Relaxed surfaces of Zn2Ni9O13 (C2/m)

Miller indices refer to the conventional cell with roughly a = 9.8 Å, b = 2.9 Å, c = 16.4 Å, beta = 99.0°. A slab's termination, or an adsorbate's site, needn't be the most stable one. Unless it was free, the lattice is the bulk crystal's, which may come from another functional.

A (001) slab (54 Ni, 78 O and 12 Zn atoms, net moment 6 μB), relaxed in r2SCAN with the first 72 atoms held:
144
Lattice="-4.293 4.796 0 -4.293 -4.796 0 0 0 44.5919" pbc="T T F"
O -7.155 -0.654 5.747
O -4.293 -0.654 5.747
O -1.431 -0.654 5.747
Zn -5.724 -1.863 6.088
Zn -2.862 -1.863 6.088
Zn -4.293 2.933 6.088
O -4.293 -3.076 6.985
O -5.724 1.72 6.985
O -2.862 1.72 6.985
Ni -7.155 0.356 7.36
Ni -4.293 0.356 7.36
Ni -1.431 0.356 7.36
O -5.724 -0.788 8.336
O -2.862 -0.788 8.336
O -4.293 4.008 8.336
Ni -4.293 -2.19 8.778
Ni -5.724 2.606 8.778
Ni -2.862 2.606 8.778
O -7.155 1.303 9.49
O -4.293 1.303 9.49
O -1.431 1.303 9.49
Ni -5.724 0 10.064
Ni -2.862 0 10.064
Ni 0 0 10.064
O -7.155 -1.303 10.637
O -4.293 -1.303 10.637
O -1.431 -1.303 10.637
Ni -5.724 -2.62 11.371
Ni -2.862 -2.62 11.371
Ni -4.293 2.176 11.371
O -4.293 -4.006 11.773
O -5.724 0.79 11.773
O -2.862 0.79 11.773
Ni -7.155 -0.365 12.739
Ni -4.293 -0.365 12.739
Ni -1.431 -0.365 12.739
O -5.724 -1.712 13.084
O -2.862 -1.712 13.084
O -4.293 3.084 13.084
Zn -4.293 -2.738 14.372
O -7.155 0.632 14.387
O -4.293 0.632 14.387
O -1.431 0.632 14.387
Zn -5.724 2.058 14.372
Zn -2.862 2.058 14.372
O -5.724 -1.701 15.755
O -2.862 -1.701 15.755
O -4.293 3.095 15.755
Ni -7.155 -0.329 16.052
Ni -4.293 -0.329 16.052
Ni -1.431 -0.329 16.052
O -4.293 -3.882 16.97
O -5.724 0.914 16.97
O -2.862 0.914 16.97
Ni -5.724 -2.537 17.414
Ni -2.862 -2.537 17.414
Ni -4.293 2.259 17.414
O -7.155 -1.224 18.058
O -4.293 -1.224 18.058
O -1.431 -1.224 18.058
Ni -4.293 -4.707 18.703
Ni -5.724 0.089 18.703
Ni -2.862 0.089 18.703
O -7.155 1.434 19.147
O -4.293 1.434 19.147
O -1.431 1.434 19.147
Ni -4.293 -2.12 20.065
Ni -5.724 2.677 20.065
Ni -2.862 2.677 20.065
O -5.724 -0.747 20.362
O -2.862 -0.747 20.362
O -4.293 4.049 20.362
O -4.307 -3.081 21.73
Zn -7.17 0.292 21.742
Zn -4.308 0.291 21.742
Zn -1.446 0.291 21.742
O -5.738 1.715 21.73
O -2.876 1.715 21.73
O -5.751 -0.738 23.034
O -2.889 -0.738 23.034
O -4.32 4.058 23.034
Ni -4.318 -2.083 23.379
Ni -5.749 2.713 23.379
Ni -2.887 2.713 23.379
O -7.181 1.561 24.343
O -4.319 1.561 24.343
O -1.457 1.561 24.343
Ni -4.32 -4.623 24.745
Ni -5.751 0.173 24.745
Ni -2.889 0.173 24.745
O -7.182 -1.141 25.483
O -4.321 -1.142 25.483
O -1.458 -1.142 25.483
Ni -5.751 -2.446 26.054
Ni -2.889 -2.446 26.054
Ni -4.32 2.351 26.054
O -4.32 -3.75 26.629
O -5.752 1.046 26.629
O -2.89 1.047 26.628
Ni -7.183 -0.27 27.361
Ni -4.321 -0.27 27.361
Ni -1.459 -0.27 27.361
O -5.752 -1.655 27.764
O -2.89 -1.655 27.763
O -4.321 3.141 27.763
Ni -4.322 -2.815 28.729
Ni -5.753 1.981 28.729
Ni -2.891 1.982 28.73
O -7.184 0.641 29.066
O -4.322 0.641 29.066
O -1.46 0.641 29.066
O -4.326 -1.818 30.371
Zn -5.757 -0.393 30.388
Zn -2.895 -0.392 30.388
O -5.757 2.978 30.37
O -2.895 2.977 30.372
Zn -4.326 4.403 30.388
O -7.19 0.656 31.713
O -4.328 0.656 31.715
O -1.466 0.657 31.715
Ni -4.328 -2.753 32.056
Ni -5.759 2.043 32.056
Ni -2.897 2.043 32.057
O -5.759 -1.498 32.93
O -2.898 -1.497 32.928
O -4.33 3.299 32.93
Ni -7.191 -0.184 33.373
Ni -4.329 -0.184 33.374
Ni -1.466 -0.183 33.374
O -4.328 -3.671 33.985
O -5.759 1.125 33.984
O -2.897 1.124 33.984
Ni -5.759 -2.394 34.762
Ni -2.897 -2.394 34.761
Ni -4.328 2.402 34.762
O -7.19 -0.902 35.189
O -4.328 -0.901 35.188
O -1.467 -0.901 35.188
Ni -4.328 -4.554 35.867
Ni -5.759 0.242 35.867
Ni -2.898 0.242 35.868
O -7.19 1.321 36.375
O -4.329 1.321 36.375
O -1.466 1.321 36.375

A (001) slab with H added as an adsorbate (1 H, 54 Ni, 78 O and 12 Zn atoms, net moment 7.8 μB), relaxed in r2SCAN with the first 72 atoms held:
145
Lattice="-4.293 4.796 0 -4.293 -4.796 0 0 0 44.5919" pbc="T T F"
O -7.155 1.298 5.713
O -4.293 1.298 5.713
O -1.431 1.298 5.713
Ni -4.293 -4.578 6.219
Ni -5.724 0.218 6.219
Ni -2.862 0.218 6.219
O -7.155 -0.926 6.898
O -4.293 -0.926 6.898
O -1.431 -0.926 6.898
Ni -5.724 -2.418 7.329
Ni -2.862 -2.418 7.329
Ni -4.293 2.378 7.329
O -4.293 -3.696 8.098
O -5.724 1.1 8.098
O -2.862 1.1 8.098
Ni -7.155 -0.205 8.706
Ni -4.293 -0.205 8.706
Ni -1.431 -0.205 8.706
O -5.724 -1.515 9.156
O -2.862 -1.515 9.156
O -4.293 3.281 9.156
Ni -4.293 -2.777 10.05
Ni -5.724 2.019 10.05
Ni -2.862 2.019 10.05
O -7.155 0.647 10.348
O -4.293 0.647 10.348
O -1.431 0.647 10.348
O -4.293 -1.816 11.715
Zn -5.724 -0.39 11.73
Zn -2.862 -0.39 11.73
O -5.724 2.98 11.715
O -2.862 2.98 11.715
Zn -4.293 4.406 11.73
O -7.155 0.636 13.018
O -4.293 0.636 13.018
O -1.431 0.636 13.018
Ni -4.293 -2.813 13.363
Ni -5.724 1.983 13.363
Ni -2.862 1.983 13.363
O -5.724 -1.658 14.33
O -2.862 -1.658 14.33
O -4.293 3.138 14.33
Ni -7.155 -0.272 14.732
Ni -4.293 -0.272 14.732
Ni -1.431 -0.272 14.732
O -4.293 -3.751 15.465
O -5.724 1.045 15.465
O -2.862 1.045 15.465
Ni -5.724 -2.448 16.039
Ni -2.862 -2.448 16.039
Ni -4.293 2.348 16.039
O -7.155 -1.146 16.612
O -4.293 -1.146 16.612
O -1.431 -1.146 16.612
Ni -4.293 -4.625 17.346
Ni -5.724 0.171 17.346
Ni -2.862 0.171 17.346
O -7.155 1.558 17.748
O -4.293 1.558 17.748
O -1.431 1.558 17.748
Ni -4.293 -2.083 18.714
Ni -5.724 2.713 18.714
Ni -2.862 2.713 18.714
O -5.724 -0.736 19.059
O -2.862 -0.736 19.059
O -4.293 4.06 19.059
Zn -7.155 0.289 20.347
Zn -4.293 0.289 20.347
Zn -1.431 0.289 20.347
O -4.293 -3.08 20.362
O -5.724 1.716 20.362
O -2.862 1.716 20.362
O -5.724 -0.747 21.729
O -2.862 -0.747 21.729
O -4.293 4.049 21.729
Ni -4.293 -2.119 22.027
Ni -5.724 2.677 22.027
Ni -2.862 2.677 22.027
O -7.155 1.435 22.947
O -4.293 1.435 22.947
O -1.431 1.435 22.947
Ni -4.293 -4.706 23.39
Ni -5.724 0.09 23.39
Ni -2.862 0.09 23.39
O -7.155 -1.225 24.034
O -4.293 -1.225 24.034
O -1.431 -1.225 24.034
Ni -5.724 -2.537 24.677
Ni -2.862 -2.537 24.677
Ni -4.293 2.259 24.677
O -4.293 -3.88 25.124
O -5.724 0.916 25.124
O -2.862 0.916 25.124
Ni -7.155 -0.33 26.041
Ni -4.293 -0.33 26.042
Ni -1.431 -0.33 26.041
O -5.724 -1.702 26.333
O -2.862 -1.702 26.333
O -4.293 3.093 26.332
Zn -4.293 -2.744 27.717
O -7.155 0.63 27.708
O -4.293 0.629 27.71
O -1.431 0.63 27.708
Zn -5.724 2.051 27.716
Zn -2.862 2.051 27.716
O -5.724 -1.712 29.003
O -2.862 -1.712 29.003
O -4.293 3.088 28.999
Ni -7.155 -0.372 29.364
Ni -4.293 -0.374 29.366
Ni -1.431 -0.372 29.364
O -4.293 -4.024 30.328
O -5.727 0.77 30.322
O -2.859 0.77 30.322
Ni -5.724 -2.634 30.716
Ni -2.862 -2.634 30.716
Ni -4.293 2.16 30.709
O -7.159 -1.318 31.448
O -4.293 -1.317 31.445
O -1.427 -1.318 31.448
Ni -5.727 -0.023 32.038
Ni -2.859 -0.023 32.038
Ni -4.293 4.781 32.042
O -4.293 1.272 32.635
O -7.156 1.272 32.652
O -1.43 1.272 32.652
Ni -4.293 -2.21 33.329
Ni -5.721 2.593 33.318
Ni -2.865 2.593 33.318
O -5.718 -0.818 33.782
O -2.868 -0.818 33.782
O -4.293 3.998 33.779
Ni -4.293 0.382 34.619
Ni -7.151 0.353 34.731
Ni -1.435 0.353 34.731
O -5.685 1.687 35.102
O -2.901 1.687 35.102
O -4.293 -3.021 35.2
Zn -5.76 -1.902 35.977
Zn -2.826 -1.902 35.977
Zn -4.293 2.983 35.991
O -7.124 -0.672 36.38
O -1.462 -0.672 36.38
O -4.293 -0.621 36.411
H -4.293 -0.051 37.184

A (001) slab (54 Ni, 78 O and 12 Zn atoms, net moment 6.1 μB), relaxed in r2SCAN with the first 72 atoms held:
144
Lattice="-4.293 4.796 0 -4.293 -4.796 0 0 0 44.5919" pbc="T T F"
O -7.155 1.298 5.713
O -4.293 1.298 5.713
O -1.431 1.298 5.713
Ni -4.293 -4.578 6.219
Ni -5.724 0.218 6.219
Ni -2.862 0.218 6.219
O -7.155 -0.926 6.898
O -4.293 -0.926 6.898
O -1.431 -0.926 6.898
Ni -5.724 -2.418 7.329
Ni -2.862 -2.418 7.329
Ni -4.293 2.378 7.329
O -4.293 -3.696 8.098
O -5.724 1.1 8.098
O -2.862 1.1 8.098
Ni -7.155 -0.205 8.706
Ni -4.293 -0.205 8.706
Ni -1.431 -0.205 8.706
O -5.724 -1.515 9.156
O -2.862 -1.515 9.156
O -4.293 3.281 9.156
Ni -4.293 -2.777 10.05
Ni -5.724 2.019 10.05
Ni -2.862 2.019 10.05
O -7.155 0.647 10.348
O -4.293 0.647 10.348
O -1.431 0.647 10.348
O -4.293 -1.816 11.715
Zn -5.724 -0.39 11.73
Zn -2.862 -0.39 11.73
O -5.724 2.98 11.715
O -2.862 2.98 11.715
Zn -4.293 4.406 11.73
O -7.155 0.636 13.018
O -4.293 0.636 13.018
O -1.431 0.636 13.018
Ni -4.293 -2.813 13.363
Ni -5.724 1.983 13.363
Ni -2.862 1.983 13.363
O -5.724 -1.658 14.33
O -2.862 -1.658 14.33
O -4.293 3.138 14.33
Ni -7.155 -0.272 14.732
Ni -4.293 -0.272 14.732
Ni -1.431 -0.272 14.732
O -4.293 -3.751 15.465
O -5.724 1.045 15.465
O -2.862 1.045 15.465
Ni -5.724 -2.448 16.039
Ni -2.862 -2.448 16.039
Ni -4.293 2.348 16.039
O -7.155 -1.146 16.612
O -4.293 -1.146 16.612
O -1.431 -1.146 16.612
Ni -4.293 -4.625 17.346
Ni -5.724 0.171 17.346
Ni -2.862 0.171 17.346
O -7.155 1.558 17.748
O -4.293 1.558 17.748
O -1.431 1.558 17.748
Ni -4.293 -2.083 18.714
Ni -5.724 2.713 18.714
Ni -2.862 2.713 18.714
O -5.724 -0.736 19.059
O -2.862 -0.736 19.059
O -4.293 4.06 19.059
Zn -7.155 0.289 20.347
Zn -4.293 0.289 20.347
Zn -1.431 0.289 20.347
O -4.293 -3.08 20.362
O -5.724 1.716 20.362
O -2.862 1.716 20.362
O -5.724 -0.747 21.731
O -2.862 -0.747 21.731
O -4.293 4.049 21.731
Ni -4.293 -2.119 22.028
Ni -5.724 2.677 22.028
Ni -2.862 2.677 22.028
O -7.155 1.435 22.947
O -4.293 1.436 22.947
O -1.431 1.435 22.947
Ni -4.293 -4.706 23.391
Ni -5.724 0.09 23.391
Ni -2.862 0.09 23.391
O -7.155 -1.223 24.037
O -4.293 -1.224 24.036
O -1.431 -1.223 24.037
Ni -5.724 -2.536 24.68
Ni -2.862 -2.536 24.68
Ni -4.293 2.26 24.679
O -4.293 -3.88 25.125
O -5.724 0.916 25.126
O -2.862 0.916 25.126
Ni -7.155 -0.328 26.043
Ni -4.293 -0.33 26.045
Ni -1.431 -0.328 26.043
O -5.725 -1.701 26.338
O -2.861 -1.701 26.338
O -4.293 3.094 26.337
Zn -4.293 -2.743 27.727
O -7.155 0.631 27.712
O -4.293 0.631 27.712
O -1.431 0.631 27.712
Zn -5.724 2.056 27.714
Zn -2.862 2.056 27.714
O -5.723 -1.71 29.008
O -2.863 -1.71 29.008
O -4.293 3.088 29.008
Ni -7.154 -0.371 29.365
Ni -4.293 -0.37 29.366
Ni -1.432 -0.371 29.365
O -4.293 -4.02 30.331
O -5.724 0.775 30.331
O -2.862 0.775 30.331
Ni -5.724 -2.629 30.721
Ni -2.862 -2.629 30.721
Ni -4.293 2.167 30.72
O -7.155 -1.31 31.453
O -4.293 -1.309 31.452
O -1.431 -1.31 31.453
Ni -5.724 -0.011 32.042
Ni -2.862 -0.011 32.042
Ni -4.293 4.785 32.042
O -7.155 1.282 32.636
O -4.293 1.281 32.635
O -1.431 1.282 32.636
Ni -4.293 -2.201 33.322
Ni -5.724 2.595 33.323
Ni -2.862 2.595 33.323
O -5.724 -0.807 33.767
O -2.862 -0.807 33.767
O -4.293 3.989 33.766
Ni -7.155 0.344 34.741
Ni -4.293 0.343 34.743
Ni -1.431 0.344 34.741
O -4.293 -3.086 35.117
O -5.724 1.711 35.12
O -2.862 1.711 35.12
Zn -5.725 -1.876 36.009
Zn -2.861 -1.876 36.009
Zn -4.293 2.924 36.011
O -7.154 -0.664 36.356
O -4.293 -0.668 36.354
O -1.432 -0.664 36.356

A (001) slab with S added as an adsorbate (54 Ni, 78 O, 1 S and 12 Zn atoms, net moment 6.1 μB), relaxed in r2SCAN with the first 72 atoms held:
145
Lattice="-4.293 4.796 0 -4.293 -4.796 0 0 0 44.5919" pbc="T T F"
O -7.155 1.298 5.713
O -4.293 1.298 5.713
O -1.431 1.298 5.713
Ni -4.293 -4.578 6.219
Ni -5.724 0.218 6.219
Ni -2.862 0.218 6.219
O -7.155 -0.926 6.898
O -4.293 -0.926 6.898
O -1.431 -0.926 6.898
Ni -5.724 -2.418 7.329
Ni -2.862 -2.418 7.329
Ni -4.293 2.378 7.329
O -4.293 -3.696 8.098
O -5.724 1.1 8.098
O -2.862 1.1 8.098
Ni -7.155 -0.205 8.706
Ni -4.293 -0.205 8.706
Ni -1.431 -0.205 8.706
O -5.724 -1.515 9.156
O -2.862 -1.515 9.156
O -4.293 3.281 9.156
Ni -4.293 -2.777 10.05
Ni -5.724 2.019 10.05
Ni -2.862 2.019 10.05
O -7.155 0.647 10.348
O -4.293 0.647 10.348
O -1.431 0.647 10.348
O -4.293 -1.816 11.715
Zn -5.724 -0.39 11.73
Zn -2.862 -0.39 11.73
O -5.724 2.98 11.715
O -2.862 2.98 11.715
Zn -4.293 4.406 11.73
O -7.155 0.636 13.018
O -4.293 0.636 13.018
O -1.431 0.636 13.018
Ni -4.293 -2.813 13.363
Ni -5.724 1.983 13.363
Ni -2.862 1.983 13.363
O -5.724 -1.658 14.33
O -2.862 -1.658 14.33
O -4.293 3.138 14.33
Ni -7.155 -0.272 14.732
Ni -4.293 -0.272 14.732
Ni -1.431 -0.272 14.732
O -4.293 -3.751 15.465
O -5.724 1.045 15.465
O -2.862 1.045 15.465
Ni -5.724 -2.448 16.039
Ni -2.862 -2.448 16.039
Ni -4.293 2.348 16.039
O -7.155 -1.146 16.612
O -4.293 -1.146 16.612
O -1.431 -1.146 16.612
Ni -4.293 -4.625 17.346
Ni -5.724 0.171 17.346
Ni -2.862 0.171 17.346
O -7.155 1.558 17.748
O -4.293 1.558 17.748
O -1.431 1.558 17.748
Ni -4.293 -2.083 18.714
Ni -5.724 2.713 18.714
Ni -2.862 2.713 18.714
O -5.724 -0.736 19.059
O -2.862 -0.736 19.059
O -4.293 4.06 19.059
Zn -7.155 0.289 20.347
Zn -4.293 0.289 20.347
Zn -1.431 0.289 20.347
O -4.293 -3.08 20.362
O -5.724 1.716 20.362
O -2.862 1.716 20.362
O -5.724 -0.75 21.729
O -2.862 -0.75 21.729
O -4.293 4.046 21.729
Ni -4.293 -2.121 22.027
Ni -5.724 2.675 22.027
Ni -2.862 2.675 22.027
O -7.155 1.431 22.946
O -4.293 1.431 22.946
O -1.431 1.431 22.946
Ni -4.293 -4.71 23.389
Ni -5.724 0.085 23.39
Ni -2.862 0.085 23.39
O -7.155 -1.23 24.034
O -4.293 -1.23 24.034
O -1.431 -1.23 24.034
Ni -5.724 -2.543 24.677
Ni -2.862 -2.543 24.677
Ni -4.293 2.253 24.676
O -4.293 -3.888 25.123
O -5.724 0.91 25.124
O -2.862 0.91 25.124
Ni -7.155 -0.338 26.04
Ni -4.293 -0.338 26.042
Ni -1.43 -0.338 26.04
O -5.724 -1.709 26.335
O -2.862 -1.709 26.335
O -4.293 3.085 26.332
Zn -4.293 -2.754 27.717
O -7.155 0.621 27.706
O -4.293 0.618 27.712
O -1.431 0.621 27.706
Zn -5.723 2.04 27.712
Zn -2.863 2.04 27.712
O -5.724 -1.725 29.005
O -2.862 -1.725 29.005
O -4.293 3.08 28.996
Ni -7.154 -0.383 29.359
Ni -4.293 -0.388 29.369
Ni -1.432 -0.383 29.359
O -4.293 -4.037 30.325
O -5.728 0.754 30.318
O -2.858 0.754 30.318
Ni -5.724 -2.645 30.718
Ni -2.862 -2.645 30.718
Ni -4.293 2.146 30.7
O -4.293 -1.332 31.443
O -7.16 -1.334 31.452
O -1.426 -1.334 31.452
Ni -5.731 -0.036 32.039
Ni -2.855 -0.036 32.039
Ni -4.293 4.771 32.037
O -7.167 1.27 32.632
O -4.293 1.253 32.616
O -1.419 1.27 32.632
Ni -4.293 -2.219 33.333
Ni -5.718 2.582 33.313
Ni -2.868 2.582 33.313
O -5.719 -0.838 33.79
O -2.867 -0.838 33.79
O -4.293 3.993 33.759
Ni -4.293 0.417 34.6
Ni -7.171 0.302 34.755
Ni -1.415 0.302 34.755
O -5.755 1.635 35.021
O -2.831 1.635 35.021
O -4.293 -2.952 35.286
Zn -5.78 -1.917 35.95
Zn -2.806 -1.917 35.95
O -7.124 -0.728 36.391
O -1.462 -0.728 36.391
O -4.293 -0.316 36.488
Zn -4.293 2.816 36.466
S -4.293 0.764 37.666

A (001) slab (18 Ni, 26 O and 4 Zn atoms, net moment 2 μB), relaxed in r2SCAN with the first 34 atoms held:
48
Lattice="2.862 0 0 -1.431 4.796 0 0 0 44.5919" pbc="T T F"
Ni 0 0 11.314
O 0 3.493 11.887
Ni 1.431 2.176 12.621
O 0 0.79 13.023
Ni 0 4.431 13.989
O 1.431 3.084 14.334
O 1.431 0.632 15.637
Zn 0 2.058 15.622
O 1.431 3.095 17.005
Ni 0 4.467 17.302
O 0 0.914 18.22
Ni 1.431 2.259 18.664
O 0 3.572 19.308
Ni 0 0.089 19.953
O 1.431 1.434 20.397
Ni 0 2.677 21.315
O 1.431 4.049 21.612
Zn 1.431 0.289 22.995
O 0 1.716 22.98
O 1.431 4.06 24.283
Ni 0 2.713 24.628
O 1.431 1.558 25.594
Ni 0 0.171 25.996
O 0 3.651 26.73
Ni 1.431 2.348 27.303
O 0 1.045 27.877
Ni 0 4.524 28.61
O 1.431 3.138 29.012
Ni 0 1.983 29.979
O 1.431 0.636 30.324
O 0 2.98 31.627
Zn 1.431 4.406 31.612
O 1.431 0.647 32.994
Ni 0 2.019 33.292
O 0 4.141 6.995
Zn 1.431 2.932 7.338
O 0 1.722 8.23
Ni 1.431 0.354 8.609
O 1.431 4.004 9.587
Ni 0 2.606 10.024
O 1.431 1.292 10.716
O 1.431 3.281 34.186
Ni 0 4.591 34.636
O 0 1.099 35.245
Ni 1.431 2.378 36.013
O 0 3.87 36.445
Ni 0 0.219 37.124
O 1.431 1.299 37.629

A (001) slab (18 Ni, 26 O and 4 Zn atoms, net moment 1.5 μB), relaxed in r2SCAN with the first 34 atoms held:
48
Lattice="2.862 0 0 -1.431 4.796 0 0 0 44.6708" pbc="T T F"
Ni 1.431 2.176 11.317
O 0 0.79 11.719
Ni 0 4.431 12.686
O 1.431 3.084 13.031
O 1.431 0.632 14.334
Zn 0 2.058 14.319
O 1.431 3.095 15.701
Ni 0 4.467 15.999
O 0 0.914 16.917
Ni 1.431 2.259 17.361
O 0 3.572 18.005
Ni 0 0.089 18.649
O 1.431 1.434 19.094
Ni 0 2.677 20.011
O 1.431 4.049 20.309
Zn 1.431 0.289 21.691
O 0 1.716 21.676
O 1.431 4.06 22.98
Ni 0 2.713 23.325
O 1.431 1.558 24.291
Ni 0 0.171 24.693
O 0 3.651 25.426
Ni 1.431 2.348 26
O 0 1.045 26.574
Ni 0 4.524 27.307
O 1.431 3.138 27.709
Ni 0 1.983 28.675
O 1.431 0.636 29.02
O 0 2.98 30.324
Zn 1.431 4.406 30.309
O 1.431 0.647 31.691
Ni 0 2.019 31.988
O 1.431 3.262 32.906
Ni 0 4.607 33.351
O 0 1.461 7.001
Ni 1.431 0.382 7.505
O 1.431 4.024 8.168
Ni 0 2.551 8.614
O 1.431 1.295 9.39
Ni 1.431 4.761 9.995
O 0 3.442 10.535
O 0 1.094 34.002
Ni 1.431 2.413 34.644
O 0 3.802 35.102
Ni 0 0.19 36.043
O 1.431 1.574 36.406
Zn 0 2.792 37.323
O 1.431 3.997 37.674
